Relaxed structures from a DFT study of Hf on Si's site in Si (Fd-3m)

They can include metastable forms and reference structures, such as a clean host or a free molecule. Learned potentials proposed many of the starting structures, and made any amorphous part.

A periodic cell (HfSi255), relaxed in r2SCAN:
256
Lattice="-10.8885 10.8885 10.8885 10.8885 -10.8885 10.8885 10.8885 10.8885 -10.8885" pbc="T T T"
Si 9.527 9.529 -9.527
Si 10.895 8.174 -8.167
Si 8.166 10.889 -8.166
Si 9.539 6.818 -6.805
Si 6.804 9.528 -6.806
Si 5.445 5.447 -5.442
Si 10.889 5.445 -5.445
Si 16.331 5.444 -5.445
Si 8.166 8.168 -5.445
Si 8.165 13.609 -5.445
Si 5.444 16.33 -5.443
Si 4.081 4.113 -4.053
Si 9.529 4.084 -4.082
Si 6.806 6.808 -4.082
Si 12.249 6.803 -4.085
Si 4.082 9.528 -4.083
Si 9.525 9.528 -4.085
Si 6.792 12.25 -4.095
Si 4.082 14.969 -4.081
Si 5.445 2.724 -2.719
Si 10.889 2.721 -2.721
Si 16.331 2.721 -2.722
Si 8.167 5.445 -2.721
Si 13.609 5.424 -2.742
Si 2.72 5.465 -2.701
Si 5.442 8.168 -2.721
Si 10.887 8.166 -2.725
Si 2.722 10.888 -2.722
Si 8.145 10.887 -2.742
Si 5.442 13.609 -2.722
Si 2.723 16.312 -2.701
Si 4.084 1.363 -1.359
Si 14.97 1.361 -1.36
Si 20.413 1.361 -1.358
Si 1.361 4.085 -1.358
Si 6.806 4.084 -1.359
Si 12.249 4.081 -1.363
Si 9.528 6.806 -1.36
Si 14.97 6.775 -1.391
Si 1.361 9.528 -1.36
Si 6.802 9.528 -1.363
Si 4.082 12.248 -1.36
Si 9.497 12.248 -1.391
Si 4.082 17.692 -1.358
Si 1.359 20.414 -1.359
Si 9.539 1.361 -1.348
Si 4.083 6.818 -1.348
Si 1.36 14.959 -1.348
Si -0.001 0 0.001
Si 5.444 0 0.001
Si 10.895 -0.001 0.008
Si 16.325 0.001 0.008
Si 2.721 2.722 0.001
Si 8.166 2.721 0.001
Si 13.61 2.722 0
Si 0.001 5.444 0.002
Si 5.442 5.445 0.001
Si 10.887 5.441 -0.001
Si 13.606 8.126 -0.041
Si 2.721 8.174 0.008
Si 8.163 8.166 -0.001
Si 0 10.889 0
Si 5.443 10.888 0
Si 10.847 10.884 -0.041
Si 2.722 13.603 0.008
Si 0.001 16.332 0.001
Si 4.079 -1.358 1.361
Si 9.527 -1.361 1.362
Si 14.968 -1.362 1.364
Si 1.364 1.358 1.361
Si 6.804 1.36 1.362
Si 12.252 1.362 1.364
Si 17.693 1.361 1.362
Si -1.349 4.071 1.361
Si 4.082 4.083 1.362
Si 9.525 4.081 1.362
Si 14.973 4.081 1.36
Si 1.361 6.806 1.362
Si 6.802 6.803 1.362
Si 12.249 6.798 1.362
Si -1.36 9.526 1.36
Si 4.083 9.531 1.364
Si 9.52 9.528 1.362
Si 1.36 12.246 1.364
Si 6.803 12.251 1.36
Si -1.359 14.974 1.362
Si 4.082 14.971 1.362
Si 1.362 17.694 1.362
Si 5.436 -2.715 2.723
Si 10.888 -2.722 2.723
Si 16.333 -2.722 2.722
Si 2.722 0 2.722
Si 8.166 0 2.722
Si 13.61 0 2.722
Si 0.007 2.715 2.723
Si 5.436 2.715 2.721
Si 10.888 2.722 2.722
Si 16.332 2.722 2.723
Si -2.702 5.424 2.724
Si 2.722 5.444 2.722
Si 8.145 5.424 2.721
Si 13.61 5.439 2.722
Si 10.847 8.126 2.718
Si 0 8.166 2.723
Si 5.443 8.166 2.722
Si -2.718 10.889 2.722
Si 2.722 10.888 2.722
Si 8.161 10.888 2.722
Si 0 13.611 2.722
Si 5.443 13.611 2.723
Si 2.722 16.333 2.722
Si -2.702 16.353 2.721
Si 4.082 -4.083 4.083
Si 9.525 -4.081 4.083
Si 14.973 -4.081 4.085
Si 1.364 -1.358 4.084
Si 6.804 -1.36 4.083
Si 12.252 -1.362 4.08
Si -1.361 1.36 4.083
Si 4.079 1.358 4.084
Si 9.527 1.361 4.082
Si 14.968 1.362 4.08
Si -4.082 4.081 4.083
Si 1.362 4.083 4.083
Si 6.792 4.071 4.084
Si 12.247 4.081 4.085
Si -1.359 6.803 4.083
Si 4.082 6.806 4.082
Si 9.497 6.775 4.082
Si 14.971 6.798 4.083
Si -4.077 9.528 4.083
Si 1.36 9.531 4.08
Si 6.803 9.526 4.085
Si 4.083 12.246 4.08
Si 9.52 12.249 4.083
Si -1.36 12.251 4.085
Si -4.054 15.002 4.082
Si 1.361 14.971 4.082
Si 12.117 9.395 4.215
Si 10.887 -5.441 5.445
Si 2.721 -2.722 5.444
Si 8.166 -2.721 5.443
Si 13.61 -2.722 5.445
Si -0.001 0 5.444
Si 5.444 0 5.444
Si 10.895 0.001 5.437
Si 16.325 -0.001 5.437
Si 2.722 2.722 5.444
Si 8.165 2.721 5.443
Si 13.61 2.722 5.445
Si 0.001 5.445 5.443
Si 5.442 5.444 5.443
Si 10.886 5.441 5.446
Si -2.72 8.166 5.445
Si 2.722 8.174 5.437
Si 8.163 8.165 5.446
Si 0 10.888 5.445
Si 5.443 10.889 5.445
Si -2.72 13.612 5.446
Si 2.721 13.603 5.437
Si 8.163 13.611 5.445
Si 13.614 8.126 5.485
Si -5.404 10.885 5.485
Si 10.847 10.892 5.485
Si 9.528 -6.806 6.805
Si 6.806 -4.084 6.803
Si 12.249 -4.081 6.808
Si 4.084 -1.363 6.804
Si 9.539 -1.361 6.793
Si 1.359 1.363 6.804
Si 6.807 1.361 6.803
Si 12.25 1.361 6.805
Si -1.363 4.084 6.803
Si 4.082 4.085 6.803
Si 9.526 4.081 6.807
Si -4.085 6.806 6.805
Si 1.36 6.818 6.793
Si 6.803 6.804 6.807
Si 12.25 6.775 6.835
Si -6.806 9.528 6.812
Si -1.359 9.528 6.808
Si 4.082 9.528 6.805
Si 9.497 9.529 6.835
Si -4.054 12.248 6.835
Si 1.361 12.248 6.805
Si 6.802 12.249 6.808
Si 4.083 14.959 6.793
Si 8.186 0.001 8.146
Si 2.723 5.465 8.146
Si 10.887 -8.166 8.17
Si 8.167 -5.445 8.166
Si 5.445 -2.724 8.164
Si 10.889 -2.721 8.166
Si 2.722 0 8.162
Si -0.002 2.724 8.164
Si 5.444 2.723 8.164
Si 10.889 2.721 8.167
Si -2.723 5.445 8.166
Si 8.165 5.443 8.167
Si -5.444 8.166 8.17
Si 0.001 8.168 8.166
Si 5.443 8.168 8.167
Si 10.886 8.165 8.17
Si -8.167 10.889 8.172
Si -2.702 10.887 8.187
Si 2.722 10.888 8.167
Si 8.145 10.89 8.187
Si 6.806 -6.808 9.526
Si 9.529 -4.084 9.526
Si 1.361 -1.361 9.521
Si 6.835 -1.36 9.498
Si 4.082 1.361 9.521
Si 9.529 1.361 9.526
Si -4.086 4.084 9.526
Si 1.362 4.113 9.498
Si 6.804 4.082 9.529
Si -1.363 6.808 9.526
Si 4.082 6.808 9.526
Si 9.526 6.804 9.53
Si -4.082 9.528 9.53
Si 1.362 9.528 9.528
Si 6.792 9.527 9.54
Si 5.484 0.004 10.848
Si 2.726 2.763 10.848
Si 8.166 -8.168 10.89
Si 5.445 -5.447 10.887
Si 8.169 -2.724 10.887
Si -2.726 2.724 10.887
Si 8.169 2.723 10.888
Si -5.446 5.445 10.89
Si -0.002 5.447 10.887
Si 5.445 5.447 10.888
Si -8.167 8.166 10.889
Si -2.723 8.168 10.89
Si 2.722 8.167 10.888
Si 8.165 8.168 10.89
Si 4.214 -1.493 12.118
Si 1.228 1.493 12.118
Si -4.096 6.818 12.249
Si 1.359 6.807 12.248
Si 6.835 -4.113 12.251
Si 6.812 1.361 12.25
Si -1.392 4.113 12.251
Si 4.082 4.09 12.25
Si 6.807 6.808 12.25
Si 5.484 -2.763 13.615
Hf 2.721 0 13.611
Si -0.041 2.763 13.615
Si 5.485 2.763 13.607
Si 2.722 5.449 13.611
Si -2.743 5.465 13.612
Si -4.086 4.085 14.972
Si 1.361 4.09 14.971
Si 4.215 1.493 15.104
Si 2.718 2.763 16.374
Si 1.361 1.361 17.701
